Relaxed structures from a DFT study of these cases:
- tricarbonyl(cycloheptatriene)molybdenum adsorbed on a full inhibitor layer of butylphosphonic acid (bound by BuPO3H2 → PC4H10O3* + ½ H2; 5.9 per nm²) on bare Mo(110)
- the reaction Mo(cht)(CO)3 → Mo(cht)(CO)2* + CO* (Mo(cht)(CO)3 = tricarbonyl(cycloheptatriene)molybdenum) at a full inhibitor layer of butylphosphonic acid (bound by BuPO3H2 → PC4H10O3* + ½ H2; 5.9 per nm²) on bare Mo(110)
- the reaction [C4H10O3P]* + Mo(cht)(CO)3 → [C4H10O3P]Mo(cht)(CO)2* + CO (Mo(cht)(CO)3 = tricarbonyl(cycloheptatriene)molybdenum) at a full inhibitor layer of butylphosphonic acid (bound by BuPO3H2 → PC4H10O3* + ½ H2; 5.9 per nm²) on bare Mo(110)
- tricarbonyl(cycloheptatriene)molybdenum adsorbed on a full inhibitor layer of butylphosphonic acid (bound by BuPO3H2 → PC4H10O3* + ½ H2; 5.9 per nm²), less one molecule per cell, on bare Mo(110)
- the reaction [C4H10O3P]* + Mo(cht)(CO)3 → [C4H10O3P]Mo(cht)(CO)2* + CO (Mo(cht)(CO)3 = tricarbonyl(cycloheptatriene)molybdenum) at a full inhibitor layer of butylphosphonic acid (bound by BuPO3H2 → PC4H10O3* + ½ H2; 5.9 per nm²), less one molecule per cell, on bare Mo(110)
- the reaction Mo(cht)(CO)3 → Mo(cht)(CO)2* + CO* (Mo(cht)(CO)3 = tricarbonyl(cycloheptatriene)molybdenum) at a full inhibitor layer of butylphosphonic acid (bound by BuPO3H2 → PC4H10O3* + ½ H2; 5.9 per nm²), less one molecule per cell, on bare Mo(110)

They can include metastable forms and reference structures, such as a clean host or a free molecule. Learned potentials proposed many of the starting structures, and made any amorphous part.

A slab (C42H88Mo89O27P8), relaxed in r2SCAN+rVV10 with the first 44 atoms held:
254
Lattice="12.9631 0 0 -6.1003 11.8623 0 0 0 35" pbc="T T F"
Mo 6.482 0 6
Mo 9.15 0.539 6
Mo 11.819 1.078 6
Mo 1.525 1.618 6
Mo 4.194 2.157 6
Mo 6.863 2.696 6
Mo 9.532 3.235 6
Mo -0.762 3.774 6
Mo 1.906 4.314 6
Mo 4.575 4.853 6
Mo 7.244 5.392 6
Mo -3.05 5.931 6
Mo -0.381 6.47 6
Mo 2.288 7.01 6
Mo 4.957 7.549 6
Mo 7.625 8.088 6
Mo -2.669 8.627 6
Mo 0 9.166 6
Mo 2.669 9.706 6
Mo 5.338 10.245 6
Mo -4.957 10.784 6
Mo -2.288 11.323 6
Mo 0 0 8.223
Mo 2.669 0.539 8.223
Mo 5.338 1.078 8.223
Mo 8.007 1.618 8.223
Mo 10.676 2.157 8.223
Mo 0.381 2.696 8.223
Mo 3.05 3.235 8.223
Mo 5.719 3.774 8.223
Mo 8.388 4.314 8.223
Mo -1.906 4.853 8.223
Mo 0.763 5.392 8.223
Mo 3.431 5.931 8.223
Mo 6.1 6.47 8.223
Mo 8.769 7.01 8.223
Mo -1.525 7.549 8.223
Mo 1.144 8.088 8.223
Mo 3.813 8.627 8.223
Mo 6.482 9.166 8.223
Mo -3.813 9.706 8.223
Mo -1.144 10.245 8.223
Mo 1.525 10.784 8.223
Mo 4.194 11.323 8.223
Mo 4.194 2.14 10.449
Mo -0.759 3.766 10.449
Mo 4.562 4.859 10.422
Mo 7.239 5.38 10.434
Mo 2.286 7.013 10.442
Mo 4.946 7.55 10.45
Mo 7.631 8.095 10.437
Mo 6.478 0.002 10.467
Mo 9.168 0.534 10.465
Mo 11.814 1.079 10.469
Mo 1.522 1.605 10.451
Mo 6.876 2.7 10.463
Mo 9.533 3.235 10.463
Mo 1.894 4.31 10.466
Mo 9.916 5.915 10.463
Mo -0.383 6.485 10.47
Mo -2.66 8.622 10.453
Mo -0.003 9.17 10.506
Mo 2.663 9.717 10.467
Mo 5.344 10.246 10.457
Mo -4.955 10.793 10.454
Mo -2.281 11.315 10.456
Mo 5.731 3.818 12.508
Mo 8.782 6.976 12.49
Mo 2.726 0.587 12.595
Mo 5.274 1.105 12.636
Mo 8.03 1.64 12.56
Mo 0.413 2.654 12.634
Mo 2.978 3.283 12.573
Mo -1.911 4.869 12.584
Mo 0.727 5.429 12.611
Mo 3.488 5.9 12.59
Mo 6.012 6.447 12.572
Mo 1.183 8.106 12.646
Mo 3.781 8.599 12.624
Mo 6.557 9.109 12.563
Mo -3.857 9.707 12.613
Mo -1.106 10.252 12.615
Mo 4.239 11.294 12.647
Mo 10.72 2.188 12.665
Mo 8.353 4.315 12.731
Mo -1.608 7.542 12.747
Mo 1.505 10.87 12.687
Mo 6.874 11.79 12.651
O 5.468 2.567 14.364
O 6.407 7.775 14.367
O 3.248 4.678 14.464
O 8.43 5.799 14.476
O -1.368 8.867 14.483
O 7.991 2.761 14.554
O -2.039 6.056 14.596
O 0.516 2.408 14.799
O 0.846 5.367 14.848
O 3.983 8.335 14.848
O 1.092 8.427 14.771
O -3.88 9.916 14.779
O 4.248 11.21 14.806
O 2.517 0.601 14.904
H 1.894 1.384 14.931
O 10.925 2.307 14.872
O 1.734 11.376 14.857
O -5.882 11.541 14.881
P 6.653 2.883 15.293
H 7.008 5.001 15.302
P 9.618 6.169 15.395
P 5.386 8.204 15.438
H -3.616 8.394 15.427
P -4.491 11.183 15.353
P 2.225 5.202 15.489
H 2.965 7.29 15.508
P -0.192 8.822 15.481
H 5.528 10.34 15.528
P -0.748 2.574 15.649
H -0.221 4.658 15.626
H 0.554 10.805 15.611
H 9.8 1.634 15.732
P 3.028 11.472 15.676
O 6.533 4.348 15.87
O -3.575 7.588 16.013
O 2.696 6.547 16.124
O 5.838 9.563 16.065
O -0.104 10.244 16.141
O -0.743 4.024 16.229
O 9.272 1.023 16.337
H 6.567 0.839 16.436
H 9.452 4.104 16.488
H 5.172 6.112 16.511
H -0.8 6.784 16.514
H 4.32 1.884 16.683
H 1.87 3.173 16.688
H 2.563 9.422 16.731
H 11.965 0.542 16.813
C 6.467 1.876 16.753
C 5.526 7.095 16.824
C 2.275 4.154 16.944
C 9.634 5.122 16.852
C -0.405 7.73 16.889
H 6.607 7.01 16.986
C -0.692 1.545 17.116
H 3.347 4.016 17.106
C 2.948 10.379 17.094
H -3.095 10.853 17.147
C -4.154 11.145 17.123
H -2.296 5.12 17.2
H 0.631 7.52 17.182
H 0.361 1.48 17.404
C 5.106 2.093 17.415
H 7.298 2.096 17.424
H 3.984 10.205 17.397
H 1.919 0.312 17.492
H 8.01 9.209 17.645
H 5.017 3.146 17.704
H 7.664 5.383 17.734
H -2.24 8.372 17.842
H 3.778 7.734 17.923
H 10.445 2.29 18.009
C 8.712 5.468 18.024
C -4.976 10.235 18.026
H 6.939 10.543 18.006
H 1.111 11.087 18.005
H 0.565 4.873 18.054
C 4.837 7.547 18.11
C -1.185 8.241 18.099
C 1.636 4.723 18.211
C 11.46 2.031 18.315
H 8.883 6.506 18.333
C 2.145 10.882 18.294
H 5.042 0.176 18.396
H 2.067 5.708 18.419
H 5.277 8.492 18.447
H -0.802 9.223 18.397
C 4.907 1.232 18.66
H -1.051 2.942 18.72
H 2.569 11.826 18.652
H 8.788 3.499 18.876
H 4.556 5.553 18.86
H -1.368 6.269 18.94
H 10.935 0.057 18.966
H 3.868 1.338 18.994
H 1.766 8.902 19.03
H 1.454 2.819 19.216
C 8.984 4.529 19.198
C 4.973 6.506 19.212
C -1.05 7.266 19.267
C 11.402 0.954 19.393
C 1.846 3.823 19.426
H 10.052 4.564 19.444
H 6.036 6.322 19.396
C 2.151 9.853 19.418
H 0.01 7.167 19.528
H -3.439 9.896 19.495
C -4.469 10.271 19.462
H 6.884 1.436 19.558
H 2.921 3.699 19.609
H 12.42 0.669 19.672
H 3.185 9.656 19.724
C 5.835 1.625 19.8
H -4.43 11.309 19.806
H 5.726 2.686 20.037
H 7.537 8.417 20.067
H 7.098 4.679 20.269
H 3.227 7.113 20.341
H -2.915 7.725 20.278
H 0.292 10.484 20.325
H 9.604 1.653 20.389
C 8.164 4.832 20.443
C 7.602 9.46 20.391
H 6.587 9.867 20.398
H 0.093 4.463 20.529
C 4.292 6.925 20.506
C -1.845 7.674 20.498
C 10.639 1.395 20.633
C 1.327 10.289 20.619
H 5.6 1.066 20.705
C 1.175 4.384 20.672
H 8.305 5.867 20.768
H 1.553 5.384 20.899
H 4.731 7.848 20.895
H -1.531 8.659 20.856
H 11.104 2.276 21.082
H 1.724 11.211 21.052
H 8.456 4.182 21.271
H 4.382 6.156 21.273
H -1.705 6.963 21.316
H 10.621 0.609 21.39
H 1.315 9.527 21.401
H 7.966 9.47 21.42
H 1.353 3.757 21.545
O 0.992 1.039 21.555
H -1.615 10.976 21.639
O 4.463 3.741 22.172
C 1.867 1.138 22.309
H 6.091 0.506 22.699
C 4.054 2.798 22.706
H -3.179 9.571 22.732
C -1.699 11.095 22.713
C 5.324 0.061 23.325
C -2.583 10.126 23.456
Mo 3.301 1.248 23.648
H -1.98 9.387 24
H -4.557 10.593 24.371
C -3.507 10.86 24.395
C 2.209 2.594 24.569
C 5.317 0.524 24.678
H 6.154 1.147 24.97
O 1.579 3.416 25.084
C -3.088 11.626 25.466
C 4.285 0.401 25.626
H 2.274 0.02 26.218
H 4.431 0.94 26.555

A slab (C32H80Mo88O24P8), relaxed in r2SCAN+rVV10 with the first 44 atoms held:
232
Lattice="12.9631 0 0 -6.1003 11.8623 0 0 0 30" pbc="T T F"
Mo 6.482 0 6
Mo 9.15 0.539 6
Mo 11.819 1.078 6
Mo 1.525 1.618 6
Mo 4.194 2.157 6
Mo 6.863 2.696 6
Mo 9.532 3.235 6
Mo -0.762 3.774 6
Mo 1.906 4.314 6
Mo 4.575 4.853 6
Mo 7.244 5.392 6
Mo -3.05 5.931 6
Mo -0.381 6.47 6
Mo 2.288 7.01 6
Mo 4.957 7.549 6
Mo 7.625 8.088 6
Mo -2.669 8.627 6
Mo 0 9.166 6
Mo 2.669 9.706 6
Mo 5.338 10.245 6
Mo -4.957 10.784 6
Mo -2.288 11.323 6
Mo 0 0 8.223
Mo 2.669 0.539 8.223
Mo 5.338 1.078 8.223
Mo 8.007 1.618 8.223
Mo 10.676 2.157 8.223
Mo 0.381 2.696 8.223
Mo 3.05 3.235 8.223
Mo 5.719 3.774 8.223
Mo 8.388 4.314 8.223
Mo -1.906 4.853 8.223
Mo 0.763 5.392 8.223
Mo 3.431 5.931 8.223
Mo 6.1 6.47 8.223
Mo 8.769 7.01 8.223
Mo -1.525 7.549 8.223
Mo 1.144 8.088 8.223
Mo 3.813 8.627 8.223
Mo 6.482 9.166 8.223
Mo -3.813 9.706 8.223
Mo -1.144 10.245 8.223
Mo 1.525 10.784 8.223
Mo 4.194 11.323 8.223
Mo 4.194 2.14 10.449
Mo -0.759 3.766 10.449
Mo 4.563 4.86 10.422
Mo 7.239 5.38 10.435
Mo 2.287 7.014 10.441
Mo 4.948 7.551 10.449
Mo 7.632 8.096 10.437
Mo 6.479 0.002 10.468
Mo 9.168 0.535 10.466
Mo 11.814 1.079 10.47
Mo 1.522 1.606 10.451
Mo 6.877 2.7 10.464
Mo 9.533 3.235 10.464
Mo 1.894 4.311 10.465
Mo 9.916 5.916 10.464
Mo -0.382 6.486 10.47
Mo -2.659 8.623 10.454
Mo -0.003 9.171 10.506
Mo 2.664 9.717 10.468
Mo 5.344 10.247 10.458
Mo -4.954 10.793 10.456
Mo -2.281 11.316 10.457
Mo 5.732 3.816 12.512
Mo 8.783 6.979 12.489
Mo 2.726 0.587 12.595
Mo 5.275 1.105 12.638
Mo 8.029 1.642 12.561
Mo 0.413 2.656 12.633
Mo 2.98 3.283 12.57
Mo -1.911 4.87 12.583
Mo 0.728 5.43 12.607
Mo 3.49 5.903 12.587
Mo 6.014 6.449 12.572
Mo 1.184 8.105 12.645
Mo 3.783 8.6 12.622
Mo 6.557 9.111 12.563
Mo -3.855 9.709 12.615
Mo -1.105 10.254 12.615
Mo 4.238 11.294 12.649
Mo 10.719 2.189 12.663
Mo 8.353 4.316 12.73
Mo -1.606 7.545 12.747
Mo 1.507 10.871 12.688
Mo 6.875 11.791 12.651
O 5.468 2.565 14.379
O 6.41 7.785 14.372
O 3.255 4.692 14.462
O 8.429 5.803 14.478
O -1.364 8.869 14.489
O 7.994 2.754 14.564
O -2.038 6.058 14.6
O 0.517 2.407 14.804
O 1.099 8.433 14.773
O -3.878 9.919 14.79
O 4.253 11.21 14.815
O 2.519 0.604 14.908
H 1.893 1.387 14.927
O 10.925 2.309 14.882
O 0.849 5.373 14.852
O 3.984 8.337 14.857
O 1.739 11.38 14.87
O -5.882 11.544 14.893
P 6.656 2.879 15.302
H 7.002 4.998 15.304
P 9.618 6.173 15.393
P 5.388 8.209 15.441
H -3.618 8.398 15.432
P -4.489 11.187 15.357
P 2.231 5.211 15.484
H 2.974 7.296 15.519
P -0.186 8.824 15.481
H 5.53 10.343 15.541
H -0.214 4.661 15.626
H 0.561 10.806 15.62
H 9.805 1.635 15.742
P -0.747 2.577 15.651
P 3.034 11.472 15.685
O 6.54 4.344 15.882
O -3.577 7.591 16.016
O 2.697 6.551 16.133
O 5.837 9.564 16.08
O -0.736 4.028 16.232
O -0.098 10.244 16.15
O 9.282 1.022 16.352
H 6.577 0.838 16.45
H 9.449 4.106 16.482
H 5.182 6.109 16.493
H -0.795 6.783 16.505
H 1.884 3.168 16.65
H 4.334 1.878 16.718
H 2.57 9.421 16.738
H 11.961 0.549 16.829
C 6.478 1.874 16.768
C 9.635 5.123 16.848
C 5.532 7.089 16.82
C 2.286 4.145 16.925
C -0.398 7.726 16.886
H 6.613 7.005 16.98
C -0.688 1.552 17.126
H 3.358 4.007 17.087
C 2.957 10.377 17.104
C -4.151 11.159 17.13
H -2.294 5.117 17.192
H 0.637 7.515 17.18
H -3.093 10.863 17.156
H 0.366 1.484 17.406
C 5.124 2.087 17.445
H 7.317 2.095 17.431
H 3.993 10.201 17.404
H 1.927 0.329 17.49
H 5.032 3.139 17.737
H 7.669 5.38 17.736
H 8.017 9.228 17.665
H -2.235 8.367 17.831
H 3.782 7.713 17.925
H 10.444 2.271 18.018
H 0.57 4.855 18.032
C 8.719 5.468 18.023
C -4.974 10.257 18.039
H 6.94 10.559 18.012
H 1.123 11.088 18.016
C 4.84 7.518 18.111
C -1.182 8.234 18.094
C 1.637 4.686 18.198
C 11.469 2.052 18.321
H 8.888 6.507 18.331
C 2.154 10.874 18.306
H 5.103 0.167 18.422
H 2.078 5.658 18.445
H -0.8 9.215 18.397
H 5.282 8.453 18.471
C 4.93 1.217 18.686
H -1.066 2.991 18.688
H 2.584 11.811 18.675
H 4.561 5.504 18.798
H 8.805 3.499 18.872
H -1.359 6.258 18.922
H 11.036 0.079 19.041
H 3.882 1.287 18.996
H 1.763 8.888 19.017
H 1.438 2.743 19.105
C 8.997 4.529 19.195
C 4.972 6.446 19.184
C -1.058 7.257 19.26
C 11.442 1.017 19.441
C 1.819 3.736 19.377
H 10.066 4.569 19.438
H 6.034 6.262 19.37
C 2.149 9.833 19.42
H -0.002 7.169 19.541
H -3.424 9.969 19.503
C -4.47 10.294 19.476
H 6.881 1.512 19.613
H 2.889 3.606 19.578
H 3.181 9.628 19.729
H 12.469 0.792 19.756
H -4.476 11.33 19.837
C 5.821 1.63 19.85
H 7.611 8.392 20.027
H 5.653 2.68 20.107
H -2.948 7.693 20.225
H 9.585 1.673 20.345
H 7.115 4.67 20.265
H 3.213 6.998 20.326
H 0.283 10.44 20.335
C 8.18 4.825 20.443
C 7.647 9.423 20.393
H 6.617 9.79 20.434
H 0.037 4.336 20.456
C 4.279 6.819 20.487
C -1.885 7.652 20.474
C 10.617 1.465 20.639
C 1.111 4.229 20.632
C 1.321 10.254 20.624
H 5.619 1.033 20.741
H 8.317 5.859 20.771
H -1.595 8.638 20.845
H 1.491 5.207 20.936
H 4.705 7.734 20.908
H 11.023 2.38 21.077
H 1.708 11.176 21.064
H 4.378 6.03 21.235
H 8.474 4.172 21.268
H -1.762 6.938 21.291
H 10.595 0.701 21.419
H 8.037 9.402 21.413
H 1.32 9.485 21.399
H 1.247 3.542 21.47
